Relaxed surfaces of Cu2In2TeS3 (C2)

Miller indices refer to the conventional cell with roughly a = 12.9 Å, b = 5.8 Å, c = 5.7 Å, beta = 116.3°. A slab's termination, or an adsorbate's site, needn't be the most stable one. Unless it was free, the lattice is the bulk crystal's, which may come from another functional.

A (110) slab (6 Cu, 6 In, 9 S and 3 Te atoms), relaxed in r2SCAN with the first 10 atoms held:
24
Lattice="5.6776 0 0 -2.8225 6.4042 0 0 0 29.2114" pbc="T T F"
Te 0 1.962 11.812
Cu 1.576 3.967 12.285
S 0.146 5.699 12.879
Cu 4.101 1.133 13.698
S 2.839 3.053 14.001
In -1.5 5.053 14.678
S -0.146 0.565 15.438
In 1.5 2.391 16.006
Te 0 4.512 16.927
Cu 4.399 0.113 17.4
S -0.026 3.249 7.6
Cu 1.43 1.777 8.13
S 2.945 0.43 8.867
Cu 1.126 4.651 8.868
In 4.253 2.534 9.488
S 2.767 4.426 10.351
In -1.287 6.279 10.883
S 2.95 1.829 18.01
Cu -1.575 3.657 18.807
S 2.908 5.643 19.097
In 1.367 1.276 19.92
S -0.197 3.089 20.556
In 1.064 5.167 20.643
Te 2.776 0.641 22.21

A (30-1) slab (12 Cu, 12 In, 18 S and 6 Te atoms), relaxed in r2SCAN:
48
Lattice="5.7153 0 0 0 16.1577 0 0 0 24.6066" pbc="T T F"
Te 4.31 16.138 6.82
S 4.077 3.807 7.127
S 4.062 8.124 7.106
S 4.232 12.153 7.312
In 5.04 5.91 7.663
Cu 5.339 2.116 7.799
Cu 5.266 14.05 7.863
In 5.186 10.044 8.119
In 2.818 0.037 9.085
Cu 3.025 3.85 9.144
S 1.408 2.147 9.163
Te 1.59 6.087 9.226
Cu 3.05 8.29 9.181
In 2.664 12.305 9.268
S 1.186 14.264 9.384
S 1.518 10.021 9.47
In 5.543 2.022 11.107
S 4.067 4.084 11.246
S 4.297 8.172 11.17
Cu 0.081 9.952 11.323
S 4.171 16.099 11.291
In 5.625 6.018 11.44
Te 4.452 12.164 11.369
Cu 0.037 14.429 11.392
Te 1.594 2.069 13.238
In 2.768 8.215 13.167
Cu 2.895 15.962 13.214
Cu 2.938 4.281 13.284
S 1.313 14.292 13.315
S 1.439 6.061 13.436
S 1.21 10.149 13.361
In 2.685 12.211 13.5
S 4.375 4.212 15.136
S 4.044 16.127 15.222
In 5.521 1.927 15.338
Cu 0.192 5.943 15.425
Te 4.448 8.146 15.38
S 4.266 12.086 15.444
Cu 0.168 10.383 15.462
In 5.675 14.196 15.522
In 2.329 4.189 16.488
Cu 2.408 0.183 16.744
Cu 2.481 12.116 16.808
In 2.183 8.323 16.944
S 1.375 2.08 17.295
S 1.205 6.109 17.501
S 1.219 10.426 17.48
Te 1.453 14.253 17.786

A (001) slab (6 Cu, 6 In, 9 S and 3 Te atoms), relaxed in r2SCAN with the first 10 atoms held:
24
Lattice="5.7153 0 0 -2.8577 6.3886 0 0 0 28.9045" pbc="T T F"
S 1.303 0 11.548
Cu -0.001 1.784 12.263
S 1.128 3.763 12.696
Cu -0.001 5.741 13.129
S 4.161 1.137 13.845
In 2.626 3.02 14.555
Te -1.319 5.017 15.243
In -0.232 0.625 15.931
S 1.303 2.508 16.641
Cu -0.001 4.293 17.357
S 1.363 1.134 7.266
Cu 2.71 6.19 7.939
Cu 0.532 2.844 8.378
S 1.219 4.941 8.844
In 2.484 0.503 9.361
Te 4.373 2.433 10.092
In 2.683 4.478 10.875
S 1.158 6.284 17.801
Cu 2.717 1.75 18.336
S 4.03 3.645 18.796
In 2.716 5.652 19.687
In 0.163 3.285 20.342
Te 1.688 1.079 20.647
S 1.208 5.087 21.519

A (11-1) slab (6 Cu, 6 In, 9 S and 3 Te atoms), relaxed in r2SCAN with the first 8 atoms held:
24
Lattice="6.9986 0 0 -2.3752 6.5973 0 0 0 24.73" pbc="T T F"
S 2.974 4.268 11.198
In 3.041 1.771 11.307
Cu 5.241 4.743 11.302
Te 0.494 0.731 11.488
S -0.662 4.076 13.238
In 1.684 5.026 13.201
S 4.133 0.94 13.434
Cu 6.294 1.786 13.532
Te 2.635 4.065 6.947
S 0.668 0.912 7.252
Cu 2.625 1.761 7.934
In 4.853 5.183 7.903
In -0.608 1.804 9.174
S 4.095 0.757 9.264
Cu 1.846 4.988 9.252
S -0.452 4.273 9.457
S 0.703 1.004 15.253
In -1.691 5.119 15.295
Cu 3.066 1.378 15.451
Te 2.801 3.995 15.502
In 5.937 1.863 16.76
Cu 1.203 5.373 16.901
S -0.646 4.229 17.38
S 3.893 0.848 17.501
